Relaxed point defects in Ga7AlAs8 (F-43m)

Each is one defect in a periodic cell, named by the atoms that it adds and removes. Nearby atoms may have rearranged, and its site needn't be the most stable one. Unless it was free, the lattice is the bulk crystal's, which may come from another functional.

One interstitial H atom (Al4As32Ga28H, charge +1), loosely relaxed in r2SCAN:
65
Lattice="0 11.3366 0 -11.3366 0 0 0 0 11.3366" pbc="T T T"
Al -5.675 0.02 0.002
Ga -8.5 2.881 0.019
Ga -5.656 5.671 0
Al -0.012 5.692 0.003
Ga -2.863 8.513 0.021
H -10.379 10.756 0.713
As -7.084 1.441 1.412
As -1.468 1.482 1.448
As -9.925 4.288 1.414
As -4.258 4.276 1.431
As -7.053 7.071 1.428
As -1.427 7.106 1.419
As -4.27 9.936 1.418
As -9.7 9.761 1.621
Ga -2.865 0.003 2.837
Ga -11.308 2.868 2.836
Ga -5.674 2.856 2.839
Ga -8.498 5.68 2.838
Ga -2.835 5.686 2.845
Ga -5.653 8.505 2.847
Ga -8.404 0.059 2.932
Ga -0.062 8.494 2.884
As -1.412 4.265 4.249
As -9.927 1.43 4.264
As -4.257 1.439 4.255
As -7.086 4.271 4.258
As -9.916 7.099 4.255
As -4.25 7.09 4.269
As -7.038 9.924 4.298
As -1.436 9.953 4.262
Ga -5.649 0.021 5.692
Al -0.008 0.02 5.677
Ga -8.499 2.851 5.665
Ga -2.837 2.858 5.666
Al -5.674 5.682 5.68
Ga -0.004 5.687 5.665
Ga -8.5 8.517 5.675
Ga -2.837 8.513 5.674
As -7.083 1.437 7.088
As -1.423 1.441 7.081
As -9.904 4.292 7.065
As -4.251 4.27 7.087
As -7.087 7.104 7.09
As -1.412 7.103 7.088
As -9.922 9.939 7.078
As -4.248 9.934 7.091
Ga -8.501 0.005 8.483
Ga -2.86 0.034 8.485
Ga -5.666 2.855 8.502
Ga -0.015 2.906 8.452
Ga -8.499 5.692 8.505
Ga -2.838 5.691 8.499
Ga -11.313 8.515 8.491
Ga -5.67 8.521 8.501
As -4.261 1.437 9.928
As -9.893 1.501 9.862
As -7.083 4.27 9.919
As -1.42 4.282 9.917
As -9.926 7.096 9.926
As -4.258 7.101 9.92
As -7.085 9.945 9.917
As -1.459 9.908 9.89
Ga -0.299 0.325 11.037
Ga -2.868 2.893 11.328
Ga -8.427 8.449 11.3

One interstitial H atom (Al4As32Ga28H, charge -1), loosely relaxed in r2SCAN:
65
Lattice="0 11.3366 0 -11.3366 0 0 0 0 11.3366" pbc="T T T"
Ga -0.002 0.003 0.004
Ga -8.497 2.829 -0.001
Ga -2.843 2.844 0.003
Ga -5.673 5.671 0.002
Ga -2.825 8.499 0.015
As -7.079 1.398 1.396
As -1.423 1.424 1.423
As -9.933 4.247 1.401
As -4.264 4.256 1.414
As -7.093 7.091 1.431
As -1.424 7.06 1.425
As -9.924 9.916 1.415
As -4.246 9.938 1.405
Ga -8.51 0.011 2.827
Ga -2.844 0.009 2.845
Ga -0.002 2.843 2.843
Ga -5.681 2.855 2.847
Ga -8.552 5.675 2.826
Ga -0.014 8.499 2.826
Ga -5.678 8.554 2.825
Ga -2.902 5.662 2.904
As -7.185 4.222 4.206
As -4.241 7.206 4.243
As -1.404 9.937 4.247
As -9.938 1.404 4.255
As -4.258 1.424 4.258
As -1.411 4.256 4.264
As -9.931 7.102 4.259
As -7.104 9.936 4.254
H -4.389 4.403 4.391
Al -5.361 5.358 5.362
Ga -5.665 0.004 5.666
Ga -8.535 2.831 5.668
Ga -2.849 2.859 5.679
Ga 0 5.671 5.673
Ga -8.438 8.444 5.694
Ga -2.824 8.554 5.679
Al -11.316 11.313 5.68
As -6.947 6.956 6.949
As -7.085 1.431 7.086
As -1.397 1.4 7.078
As -9.92 4.262 7.098
As -1.43 7.09 7.094
As -9.886 9.891 7.079
As -4.254 9.936 7.105
As -4.206 4.223 7.187
Ga -8.445 5.712 8.446
Ga -5.693 8.444 8.44
Ga -2.826 0.012 8.51
Ga -5.667 2.83 8.536
Ga 0.001 2.829 8.498
Ga -11.326 8.502 8.502
Ga -8.496 11.332 8.497
Ga -2.825 5.675 8.554
As -9.918 1.413 9.919
As -4.253 1.404 9.939
As -1.4 4.247 9.934
As -7.096 4.262 9.921
As -9.904 7.076 9.905
As -4.259 7.102 9.932
As -7.079 9.891 9.887
As -1.414 9.917 9.925
Al -11.331 5.674 11.332
Ga -8.502 8.502 11.327
Al -5.679 11.312 11.316

One interstitial H atom (Al4As32Ga28H, atomic moments summing to 0.6 μB), loosely relaxed in r2SCAN:
65
Lattice="0 11.3366 0 -11.3366 0 0 0 0 11.3366" pbc="T T T"
Al -5.673 0.026 0
Ga -5.658 5.68 0
Al -0.005 5.696 0
H -10.708 10.55 0.816
As -7.083 1.45 1.412
As -1.479 1.523 1.41
As -9.915 4.289 1.41
As -4.261 4.3 1.424
As -7.046 7.08 1.421
As -1.407 7.123 1.414
As -4.249 9.951 1.41
As -9.615 9.665 1.696
Ga -2.826 0.025 2.82
Ga -11.332 2.88 2.822
Ga -5.658 2.855 2.833
Ga -8.492 5.688 2.837
Ga -2.83 5.705 2.831
Ga -5.654 8.526 2.831
Ga -8.425 0.054 2.905
Ga -11.334 8.442 2.917
As -9.93 1.445 4.246
As -4.245 1.432 4.25
As -7.078 4.267 4.25
As -1.415 4.282 4.249
As -1.406 9.943 4.241
As -9.912 7.051 4.306
As -4.252 7.104 4.256
As -7.047 9.936 4.278
Ga -5.66 0.017 5.68
Al -0.004 0.026 5.665
Ga -8.501 2.855 5.665
Ga -2.831 2.857 5.66
Al -5.669 5.687 5.671
Ga -0.007 5.666 5.699
Ga -8.494 8.52 5.669
Ga -2.83 8.527 5.659
As -7.081 1.44 7.084
As -1.414 1.448 7.081
As -9.905 4.276 7.086
As -4.243 4.279 7.081
As -7.078 7.109 7.089
As -1.412 7.117 7.085
As -4.257 9.938 7.065
As -9.914 9.951 7.072
Ga -8.504 0.02 8.497
Ga -2.885 0.042 8.458
Ga -5.67 2.867 8.495
Ga 0.001 2.883 8.485
Ga -8.503 5.701 8.502
Ga -2.832 5.703 8.501
Ga -11.333 8.548 8.49
Ga -5.659 8.526 8.501
As -1.479 9.963 9.844
As -4.266 1.449 9.921
As -9.911 1.477 9.885
As -7.083 4.281 9.915
As -1.418 4.284 9.916
As -9.933 7.115 9.917
As -4.244 7.114 9.925
As -7.08 9.945 9.915
Ga -0.226 0.228 11.144
Ga -8.505 2.871 11.335
Ga -2.883 2.908 11.329
Ga -8.428 8.452 11.307
Ga -2.827 8.545 11.333
